Relaxed crystal structures

DyRu3B2 (P6/mmm), relaxed in r2SCAN:
{"group": "P6/mmm", "cell": {"a": 5.468, "c": 3.021}, "sites": [["Dy", "1a", 0, 0, 0], ["Ru", "3g", 0.5, 0, 0.5], ["B", "2c", "1/3", "2/3", 0]]}

DyCo2NiB2 (Cmmm), relaxed in r2SCAN:
{"group": "Cmmm", "cell": {"a": 5.028, "b": 8.579, "c": 3.005}, "sites": [["Dy", "2a", 0, 0, 0], ["Ni", "2c", 0.5, 0, 0.5], ["Co", "4f", 0.25, 0.25, 0.5], ["B", "4i", 0, 0.3313, 0]]}

DyCoRu2B2 (Cmmm), relaxed in r2SCAN:
{"group": "Cmmm", "cell": {"a": 5.555, "b": 8.817, "c": 3.038}, "sites": [["Dy", "2a", 0, 0, 0], ["Co", "2c", 0.5, 0, 0.5], ["Ru", "4f", 0.25, 0.25, 0.5], ["B", "4i", 0, 0.3347, 0]]}

DyCo2RuB2 (Cmmm), relaxed in r2SCAN:
{"group": "Cmmm", "cell": {"a": 5.038, "b": 9.185, "c": 2.991}, "sites": [["Dy", "2a", 0, 0, 0], ["Ru", "2c", 0.5, 0, 0.5], ["Co", "4f", 0.25, 0.25, 0.5], ["B", "4i", 0, 0.3259, 0]]}
